Relaxed structures: amorphous Si51Al31Zr18 oxynitride with 38% N

A learned potential made each cell by melting and quenching, and DFT then relaxed it at 0 K.

A cell of the glass, with its volume free (Al12N22O37Si19Zr7), relaxed in r2SCAN+rVV10:
97
Lattice="10.5463 0 0 0 10.5463 0 0 0 10.5463" pbc="T T T"
N 8.775 4.389 0.198
Zr 3.301 7.677 0.192
N 0.099 2.454 0.4
Si 8.899 2.697 0.411
N 5.261 6.882 0.373
Al 3.352 4.433 0.741
Al 10.543 9.208 0.76
O 6.887 10.422 0.798
O 1.376 8.188 1.113
O 2.667 5.944 1.216
O 2.648 2.942 1.557
Si 9.393 5.107 1.645
O 5.198 1.346 1.774
N 7.88 2.224 1.837
Si 0.974 2.961 1.764
O 9.74 6.721 1.819
Al 5.896 7.484 1.948
O 4.585 4.296 1.981
Si 6.815 0.87 2.089
N 0.42 4.531 2.08
O 4.766 8.897 2.056
O 9.444 9.663 2.071
Zr 1.139 6.511 2.393
O 7.474 7.941 2.555
Al 4.211 2.586 2.66
N 8.201 4.887 2.834
O 0.687 1.906 2.939
O 2.656 10.427 3.024
Si 7.644 3.356 3.136
Si 3.683 9.232 3.198
Si 8.346 9.197 3.174
O 5.841 6.282 3.288
Si 5.063 4.868 3.489
O 2.978 7.794 3.471
N 7.086 10.446 3.516
N 5.939 3.355 3.656
Zr 7.996 6.422 4.229
O 3.492 2.234 4.27
Zr 1.681 1.127 4.408
O 1.333 6.191 4.407
O 8.174 2.823 4.609
N 8.834 8.454 4.643
O 4.592 9.669 4.635
N 3.89 5.002 4.66
Al 3.033 6.611 4.822
Si 6.213 10.247 5.039
Al 6.406 2.646 5.248
O 9.485 5.1 5.349
O 10.538 0.91 5.398
O 1.443 3.471 5.482
Al 3.192 3.544 5.52
Al 0.676 5.07 5.604
O 6.944 5.996 5.824
O 2.231 10.105 5.854
N 6.241 1.055 6.007
Si 3.573 9.232 6.076
Al 8.657 3.771 6.166
N 3.678 7.57 6.185
Si 8.387 8.869 6.232
N 6.672 9.053 6.218
N 6.788 3.532 6.729
Si 10.103 1 6.917
O 1.256 5.893 7.025
O 9.113 2.321 7.076
O 3.797 3.113 7.108
Si 6.813 5.132 7.238
N 9.11 10.158 7.248
O 8.881 7.765 7.374
N 4.201 9.952 7.45
Al 4.222 6.793 7.744
Si 5.773 9.383 7.707
Zr 7.178 1.711 7.814
O 8.393 4.966 7.814
N 0.699 1.135 8.167
N 0.899 8.571 8.189
Si 9.795 8.846 8.24
N 5.607 5.604 8.284
Si 1.245 6.84 8.342
O 5.527 7.979 8.52
Zr 2.252 10.232 8.468
Si 4.025 2.879 8.67
N 6.52 10.391 8.841
N 2.854 6.917 8.967
O 5.583 2.333 9.093
O 3.326 1.485 9.272
O 0.052 6.291 9.32
Al 8.988 5.617 9.353
Si 6.155 6.698 9.514
Si 0.049 1.274 9.749
N 8.756 1.423 9.727
O 3.577 4.05 9.653
O 7.726 6.789 9.731
O 9.273 9.088 9.844
Al 7.967 10.302 9.967
O 3.554 9.684 10.123
Zr 4.957 0.532 10.205
O 0.808 10.508 10.405

A cell of the glass, with its volume free (Al12N24O38Si21Zr7), relaxed in r2SCAN+rVV10:
102
Lattice="10.811 0 0 0 10.811 0 0 0 10.811" pbc="T T T"
Si 5.841 4.609 0.117
N 5.312 9.316 0.12
N 9.906 4.473 0.238
O 7.198 0.648 0.276
N 10.262 7.227 0.338
O 10.74 10.003 0.302
Zr 9.197 0.592 0.446
Si 4.186 2.356 0.503
Si 6.84 9.818 0.509
O 7.165 5.31 0.649
O 0.088 1.872 0.741
Zr 1.64 0.435 0.788
Zr 2.886 6.167 0.969
N 5.374 3.361 1.261
O 3.083 8.053 1.254
Al 8.553 4.694 1.507
O 3.512 1.33 1.615
O 4.926 6.31 1.87
Zr 4.972 8.362 2.027
N 6.925 9.353 2.128
Al 10.349 7.113 2.204
O 1.095 6.322 2.342
N 8.039 3.15 2.418
O 2.888 4.693 2.395
N 9.062 0.494 2.64
O 1.096 10.699 2.638
Si 6.364 2.804 2.666
O 9.018 5.866 2.804
N 6.198 1.123 2.915
Al 4.455 0.656 2.951
Al 4.48 5.041 2.981
Si 7.364 10.623 3.121
N 10.249 8.612 3.331
Si 10.486 10.31 3.328
Si 9.066 2.15 3.41
O 4.155 9.779 3.376
O 10.551 2.701 3.632
Al 1.834 5.711 3.846
N 5.449 3.802 3.911
O 3.633 6.235 4.152
O 5.816 7.691 4.26
O 3.66 1.232 4.395
Si 8.887 5.557 4.56
N 7.709 9.978 4.649
O 10.397 5.05 4.774
N 10.409 0.109 4.935
N 8.261 1.811 4.924
O 2.004 4.228 4.893
O 1.044 7.124 4.881
Si 10.23 7.894 4.902
Al 3.803 10.112 5.107
Al 0.319 3.452 5.157
Si 4.657 7 5.204
N 8.717 7.132 5.152
Al 7.235 8.3 5.235
Si 8.713 0.243 5.45
Zr 3.421 2.853 5.414
Si 6.049 4.387 5.44
N 7.776 4.45 5.355
O 2.071 10.156 5.597
O 1.612 1.974 5.824
N 3.655 8.194 5.936
Al 1.739 8.39 5.934
Si 0.907 0.5 5.965
O 5.052 10.738 6.102
Si 8.446 3.016 6.155
N 5.357 5.785 6.15
N 10.679 8.623 6.395
O 5.128 3.374 6.498
N 10.051 3.043 6.602
O 6.485 8.603 6.818
O 8.706 10.605 7.034
Si 5.727 9.933 7.326
O 7.478 2.593 7.386
Si 10.104 9.884 7.529
N 0.384 0.379 7.571
Si 3.561 8.05 7.678
O 1.914 7.901 7.751
Al 0.136 7.511 7.936
Al 10.488 2.057 8.042
Zr 4.832 4.96 8.138
O 3.026 4.098 8.196
O 4.221 9.435 8.199
O 4.22 6.814 8.387
N 6.212 0.053 8.597
O 10.515 6.027 8.671
N 10.067 8.819 8.818
Zr 6.928 1.818 9.128
N 0.707 3.046 9.198
O 6.17 3.908 9.422
Si 2.082 3.888 9.507
N 9.167 1.937 9.611
Al 4.558 10.5 9.729
O 4.869 1.526 10.114
O 2.815 10.676 10.221
O 1.572 5.364 10.252
Si 10.653 5.787 10.264
Si 10.341 2.974 10.396
O 4.468 5.341 10.392
Si 9.89 8.715 10.445
O 2.879 3.127 10.726
O 8.394 9.382 10.759

A cell of the glass, with its volume free (Al12N22O37Si19Zr7), relaxed in r2SCAN+rVV10:
97
Lattice="10.4104 0 0 0 10.4104 0 0 0 10.4104" pbc="T T T"
O 7.781 4.048 0.041
Al 8.25 6.066 0.073
Si 2.399 7.044 0.242
Si 3.231 1.299 0.28
Al 8.314 9.536 0.309
Si 0.204 1.22 0.463
N 3.195 2.979 0.586
N 6.662 6.576 0.786
Si 5.209 5.745 0.864
O 9.835 10.239 0.918
N 1.789 0.782 1.047
O 4.63 0.913 1.148
O 9.512 5.513 1.232
N 3.811 6.746 1.223
O 1.139 7.453 1.252
N 10.243 2.578 1.374
Al 8.923 3.832 1.477
O 7.074 9.463 1.58
Al 4.766 2.784 1.701
N 5.139 4.55 2.108
Al 5.935 0.27 2.187
Al 6.944 7.716 2.162
Zr 1.303 9.439 2.198
O 6.557 1.979 2.341
Al 10.172 6.739 2.353
Zr 1.69 2.474 2.509
O 3.133 8.951 2.603
Si 3.958 7.563 2.693
O 2.067 4.508 2.797
O 8.46 7.339 2.975
N 8.173 3.934 3.207
N 3.773 2.393 3.346
N 5.525 7.883 3.295
O 0.281 8.208 3.342
Si 7.17 2.662 3.737
O 1.488 0.576 3.754
O 3.287 6.585 3.908
N 5.454 0.133 3.969
Zr 4.249 4.443 3.96
N 10.298 5.739 4.123
Si 1.291 4.735 4.218
O 0.294 3.316 4.262
Si 9.322 4.293 4.375
Si 4.725 1.581 4.514
O 8.764 9.754 4.494
Si 5.422 8.98 4.62
Zr 9.289 7.875 4.792
N 5.795 3.013 4.851
N 8.033 1.887 4.98
N 2.471 4.454 5.339
O 3.993 8.536 5.358
Si 8.829 0.553 5.519
Si 3.678 6.923 5.511
Zr 1.828 0.407 5.707
O 4.765 5.72 5.77
O 0.601 8.843 5.756
O 3.856 1.157 5.856
O 6.432 8.639 5.866
O 10.334 1.102 6.034
O 8.719 4.213 5.99
Al 7.128 2.887 6.33
O 8.46 6.705 6.299
O 2.407 6.924 6.507
O 1.917 2.209 6.895
Si 2.267 3.877 6.88
O 8.421 0.004 7.032
Si 1.408 8.126 6.981
O 6.294 1.393 7.14
Si 8.266 5.374 7.191
O 2.319 9.454 7.335
Si 6.026 8.358 7.469
N 0.798 4.36 7.65
Zr 10.313 2.464 7.676
N 6.773 4.557 7.657
Al 5.024 5.353 7.741
O 5.055 7.101 7.769
Zr 4.421 1.883 7.881
N 3.666 3.957 7.868
O 5.128 9.592 8.038
Si 7.577 0.878 8.112
N 8.239 2.489 8.138
N 0.385 7.435 8.076
O 7.429 8.183 8.205
Al 9.026 7.648 8.518
Si 0.552 5.775 8.612
N 9.086 5.697 8.714
Al 3.503 9.449 8.695
N 3.364 0.796 9.128
Si 7.123 3.472 9.064
O 0.232 1.398 9.258
O 5.765 2.635 9.341
O 7.619 0.215 9.551
Al 3.182 4.337 9.73
N 1.87 5.686 9.734
O 4.782 5.191 9.756
O 2.757 8.385 9.815
O 8.879 7.9 10.296

A cell of the glass, with its volume free (Al12N24O38Si21Zr7), relaxed in r2SCAN+rVV10:
102
Lattice="10.7193 0 0 0 10.7193 0 0 0 10.7193" pbc="T T T"
Si 3.375 6.623 0.028
O 0.134 1.374 0.104
Si 0.907 10.684 0.214
Al 8.181 3.468 0.322
O 4.35 7.895 0.419
Al 9.066 9.564 0.407
Al 3.448 0.546 0.806
O 8.318 5.129 1.098
O 8.737 7.865 1.105
N 2.353 6.159 1.313
Al 6.014 10.68 1.274
O 3.655 2.19 1.379
Si 1.84 4.601 1.397
O 1.8 0.039 1.597
O 0.267 4.284 1.587
N 8.946 2.692 1.892
N 9.151 10.547 1.871
Al 4.503 8.51 2.061
N 6.349 9.025 2.079
N 4.325 10.415 2.395
Si 7.703 8.069 2.456
Si 8.515 1.219 2.576
O 2.613 4.067 2.743
Si 7.828 5.093 2.744
O 2.764 8.454 2.683
N 6.761 1.179 2.817
Si 10.042 3.66 2.787
Si 3.37 2.649 2.856
N 7.077 6.563 3.018
Al 2.607 6.759 3.046
O 6.734 3.916 3.105
O 4.435 6.85 3.142
Si 9.626 10.004 3.424
Zr 2.434 10.192 3.55
O 2.337 1.663 3.712
N 9.226 4.856 3.654
O 0.413 9.471 3.689
N 8.477 8.803 3.784
Si 6.26 2.549 3.856
O 4.603 2.717 3.905
O 0.268 3.017 3.912
O 9.208 0.804 4.048
Zr 5.895 10.173 4.029
Si 5.744 6.717 4.097
O 1.522 6.604 4.381
O 5.981 8.205 4.787
Si 1.319 2.326 4.888
N 4.236 0.078 5.165
O 5.619 5.531 5.165
Al 9.508 5.184 5.439
Zr 0.626 7.906 5.55
O 2.172 9.328 5.532
O 0.641 1.046 5.587
N 6.38 2.208 5.564
O 9.494 6.938 5.625
O 7.168 10.397 5.722
Zr 8.076 8.494 5.836
N 2.386 3.137 5.945
O 9.872 9.597 6.025
Zr 4.211 2.018 6.28
O 8.088 4.551 6.429
Si 3.396 9.988 6.402
Si 10.259 0.36 6.606
Si 7.273 1.091 6.553
N 10.613 4.214 6.593
Al 6.568 5.429 6.604
N 8.938 1.423 6.94
O 7.047 7.083 6.893
Si 1.41 3.782 7.24
N 3.096 0.628 7.389
O 0.858 7.299 7.398
O 3.954 8.819 7.354
Zr 9.171 3.36 7.692
O 0.447 10.711 7.914
O 8.012 9.162 8.037
N 6.41 0.809 8.055
O 5.963 5.109 8.152
N 2.028 5 8.299
Si 1.754 0.861 8.406
N 1.128 2.495 8.418
Al 7.134 7.6 8.544
N 4.269 3.045 8.743
Si 1.267 6.561 8.782
Si 6.942 10.111 8.897
O 5.907 8.791 9.115
Zr 3.793 9.143 9.305
Si 3.062 4.138 9.372
Si 5.472 4.276 9.42
Al 5.516 1.748 9.463
O 7.949 6.541 9.543
N 2.551 7.44 9.504
O 9.492 3.536 9.775
O 0.013 6.292 9.843
N 2.29 0.087 9.884
Al 0.408 2.879 10.095
N 6.591 3.194 10.139
N 4.186 5.175 10.205
O 7.665 10.349 10.359
N 4.997 0.297 10.488
O 10.691 9.43 10.583
O 1.963 3.731 10.668
Al 9.174 6.423 10.706

A cell of the glass, with its volume free (Al12N22O37Si19Zr7), relaxed in r2SCAN+rVV10:
97
Lattice="10.4785 0 0 0 10.4785 0 0 0 10.4785" pbc="T T T"
Al 5.941 0.599 0.033
N 9.875 0.041 0.077
O 8.72 7.629 0.106
Si 7.203 8.199 0.181
Al 1.684 7.943 0.326
O 6.005 3.909 0.415
N 9.016 4.899 0.381
Si 4.786 7.862 0.57
Si 8.395 0.647 0.686
O 1.65 1.65 0.713
Si 4.62 3.164 0.701
N 7.189 9.854 0.752
Si 0.738 0.28 1.044
O 1.898 9.599 1.031
O 4.938 1.572 1.148
Si 9.405 6.439 1.083
N 0.584 6.795 1.206
Zr 7.763 3.488 1.354
N 6.296 7.306 1.456
N 4.603 9.312 1.474
O 3.717 3.814 1.831
N 8.4 1.621 2.056
Zr 3.566 0.259 2.362
O 8.622 6.708 2.543
O 0.399 0.33 2.629
O 7.295 4.68 2.824
Si 6.786 6.23 2.779
Si 1.111 6.728 2.833
Zr 6.375 9.189 2.83
O 2.752 6.912 2.868
O 8.333 9.514 3.146
O 5.171 5.841 3.184
Al 3.762 3.67 3.579
O 0.656 5.355 3.555
N 0.44 8.086 3.597
O 2.4 2.561 3.804
Si 0.951 9.678 3.776
N 5.179 0.124 3.89
Si 3.898 6.5 3.949
N 2.613 9.821 3.894
Zr 8.868 1.012 3.998
O 6.924 7.397 4.076
O 9.745 2.778 4.167
O 5.143 2.887 4.216
Zr 0.916 3.638 4.549
Zr 9.055 8.047 4.47
Si 5.647 1.518 4.839
N 3.273 5.093 4.793
O 7.234 1.576 4.999
N 4.48 7.71 4.994
N 10.457 10.302 5.002
Zr 3.899 9.625 5.422
O 8.128 9.57 5.553
Al 6.125 7.247 5.806
O 4.836 1.145 6.287
O 7.831 6.888 6.29
O 10.282 7.409 6.324
Si 0.712 0.4 6.361
O 0.731 2.016 6.417
Si 3.764 5.108 6.38
O 0.619 4.488 6.451
O 2.219 10.22 6.51
O 5.362 5.674 6.622
O 6.142 9.034 6.904
Al 0.758 6.092 7.132
Si 7.704 9.724 7.075
O 3.826 3.616 7.161
Si 8.977 7.196 7.433
O 7.787 0.799 7.6
Al 0.172 3.192 7.58
N 2.593 5.891 7.625
O 0.222 10.387 7.825
Al 4.746 1.995 7.89
N 3.599 8.474 7.913
O 6.274 3.007 8.041
Al 5.964 4.833 8.188
N 8.538 8.698 8.159
Al 2.101 9.589 8.206
N 9.014 3.3 8.378
N 9.858 6.046 8.355
Al 5.17 9.223 8.386
Si 7.728 2.182 8.512
Al 3.052 4.288 8.691
Si 3.582 6.942 8.722
O 7.393 5.509 8.75
O 5.215 0.464 8.883
O 2.52 0.663 8.932
O 1.472 3.24 8.876
O 4.513 5.474 9.007
Si 8.86 4.906 9.136
Al 9.953 9.405 9.088
O 1.037 8.506 9.225
Si 2.284 2.014 9.725
N 3.778 2.873 9.682
N 5.828 8.132 9.653
N 7.47 1.7 10.113
N 3.324 7.246 10.401

A cell of the glass, with its volume free (Al12N24O38Si21Zr7), relaxed in r2SCAN+rVV10:
102
Lattice="10.6844 0 0 0 10.6844 0 0 0 10.6844" pbc="T T T"
Si 7.649 2.879 0.206
Si 9.662 5.062 0.191
Zr 2.127 10.257 0.224
Al 9.534 0.626 0.316
O 5.644 9.887 0.374
O 7.313 8.022 0.622
Al 1.774 4.351 0.735
Si 3.173 7.003 0.74
Al 4.826 0.719 0.798
Al 9.069 7.69 0.924
O 6.619 3.837 1.045
N 8.577 5.94 1.133
N 0.251 10.441 1.148
O 8.4 1.722 1.21
O 4.732 7.423 1.154
O 3.957 2.376 1.328
O 0.065 4.402 1.284
O 0.164 7.363 1.264
O 3.562 10.351 1.648
Zr 6.709 5.941 1.809
O 6.088 1.179 1.968
N 2.494 6.739 2.297
O 9.03 8.761 2.408
Zr 5.123 8.942 2.48
N 2.195 4.075 2.643
Si 10.398 9.84 2.649
O 4.772 5.043 2.715
Si 0.927 7.246 2.72
Al 7.74 0.827 2.791
Zr 5.771 3.05 2.885
Al 2.926 2.375 2.997
Al 0.349 4.401 3.074
Si 3.198 5.393 3.124
N 6.58 7.43 3.334
O 6.955 9.935 3.28
O 0.749 8.765 3.354
N 9.583 0.402 3.488
N 7.152 4.636 3.644
O 0.25 6.077 3.599
Si 7.815 8.56 3.63
N 1.588 1.535 3.909
O 7.412 2.137 3.905
O 3.817 8.664 3.92
N 9.939 3.238 4.018
Si 10.571 1.581 4.215
N 4.351 2.35 4.201
Si 8.224 3.514 4.385
N 3.38 5.928 4.737
O 8.691 8.555 4.948
Zr 5.787 5.751 5.035
Si 3.626 7.604 5.136
Si 1.918 2.036 5.557
O 1.744 3.707 5.585
Si 4.596 2.509 5.941
O 5.068 4.09 5.949
N 0.26 1.533 6.02
N 5.051 7.589 6.03
N 8.291 3.568 6.051
O 2.294 7.652 6.097
Al 2.263 5.354 6.191
Al 9.599 8.953 6.329
O 7.13 6.029 6.445
Zr 10.374 3.788 6.478
O 0.541 5.696 6.544
N 3.215 1.653 6.572
O 0.799 9.558 6.559
O 5.613 2.003 7.246
Si 7.755 4.726 7.15
Si 0.141 0.327 7.291
Si 1.96 8.624 7.363
N 9.296 10.382 7.484
O 9.317 7.755 7.578
O 9.184 5.048 7.821
O 2.976 5.281 7.754
Zr 5.123 8.11 7.915
N 3.382 9.36 7.908
Al 10.377 6.352 7.985
Al 3.18 0.539 8.089
O 0.552 3.271 8.15
O 6.746 4.227 8.298
O 1.091 7.71 8.427
N 1.319 0.645 8.568
Si 5.857 2.923 8.59
Al 8.865 9.132 8.73
O 6.937 8.851 8.817
O 4.864 6.488 9.003
Si 3.806 5.214 9.119
Si 0.768 2.167 9.28
N 4.432 3.577 9.345
O 10.025 1.693 9.805
O 6.722 2.104 9.764
N 0.02 5.92 9.803
N 3.806 0.908 9.861
O 9.883 8.406 10.08
Si 0.659 7.488 10.173
Si 3.493 2.518 10.315
O 8.788 3.833 10.269
O 8.278 10.238 10.302
Si 6.953 9.298 10.41
N 1.836 2.773 10.47
N 2.995 5.504 10.623
N 2.194 8.226 10.68
